Relaxed crystal structures

GdCd2 (P6/mmm), relaxed in r2SCAN:
{"group": "P6/mmm", "cell": {"a": 4.961, "c": 3.465}, "sites": [["Gd", "1a", 0, 0, 0], ["Cd", "2d", "1/3", "2/3", 0.5]]}

GdCuAl (P-62m), relaxed in r2SCAN:
{"group": "P-62m", "cell": {"a": 6.957, "c": 4.143}, "sites": [["Gd", "3f", 0.5846, 0, 0], ["Al", "3g", 0.2342, 0, 0.5], ["Cu", "1a", 0, 0, 0], ["Cu", "2d", "1/3", "2/3", 0.5]]}

GdGaH (Cmcm), relaxed in r2SCAN:
{"group": "Cmcm", "cell": {"a": 4.058, "b": 11.813, "c": 4.089}, "sites": [["Gd", "4c", 0, 0.1566, 0.25], ["Ga", "4c", 0, 0.4433, 0.25], ["H", "4c", 0, 0.7528, 0.25]]}

Gd2NH3 (P-3m1), relaxed in r2SCAN:
{"group": "P-3m1", "cell": {"a": 3.611, "c": 5.795}, "sites": [["Gd", "2d", "1/3", "2/3", 0.2437], ["N", "1a", 0, 0, 0], ["H", "2d", "1/3", "2/3", 0.6404], ["H", "1b", 0, 0, 0.5]]}

Gd2CH2 (P-3m1), relaxed in r2SCAN:
{"group": "P-3m1", "cell": {"a": 3.712, "c": 6.105}, "sites": [["Gd", "2d", "1/3", "2/3", 0.2253], ["C", "1a", 0, 0, 0], ["H", "2d", "1/3", "2/3", 0.6112]]}

LiGdGa (P-62m), relaxed in r2SCAN:
{"group": "P-62m", "cell": {"a": 7.115, "c": 4.489}, "sites": [["Gd", "3f", 0.5763, 0, 0], ["Li", "3g", 0.233, 0, 0.5], ["Ga", "1a", 0, 0, 0], ["Ga", "2d", "1/3", "2/3", 0.5]]}

GdZn2 (Imma), relaxed in r2SCAN:
{"group": "Imma", "cell": {"a": 4.458, "b": 7.168, "c": 7.546}, "sites": [["Gd", "4e", 0, 0.25, 0.5338], ["Zn", "8h", 0, 0.0467, 0.1658]]}

Gd4NH4 (P-3m1), relaxed in r2SCAN:
{"group": "P-3m1", "cell": {"a": 3.634, "c": 12.252}, "sites": [["Gd", "2d", "1/3", "2/3", 0.1126], ["Gd", "2d", "1/3", "2/3", 0.6356], ["N", "1a", 0, 0, 0], ["H", "2d", "1/3", "2/3", 0.3014], ["H", "2d", "1/3", "2/3", 0.8163]]}

Gd3Si2H4 (Cmmm), relaxed in r2SCAN:
{"group": "Cmmm", "cell": {"a": 3.848, "b": 17.082, "c": 3.968}, "sites": [["Gd", "2a", 0, 0, 0], ["Gd", "4j", 0, 0.3509, 0.5], ["Si", "4i", 0, 0.2103, 0], ["H", "4i", 0, 0.4279, 0], ["H", "4j", 0, 0.0694, 0.5]]}

Gd2LuSi2H4 (Cmmm), relaxed in r2SCAN:
{"group": "Cmmm", "cell": {"a": 3.797, "b": 16.983, "c": 3.893}, "sites": [["Lu", "2a", 0, 0, 0], ["Gd", "4j", 0, 0.353, 0.5], ["Si", "4i", 0, 0.2099, 0], ["H", "4i", 0, 0.4326, 0], ["H", "4j", 0, 0.0656, 0.5]]}

GdMg2 (Fd-3m), relaxed in r2SCAN:
{"group": "Fd-3m", "origin": 2, "cell": {"a": 8.615}, "sites": [["Gd", "8a", 0.125, 0.125, 0.125], ["Mg", "16d", 0.5, 0.5, 0.5]]}
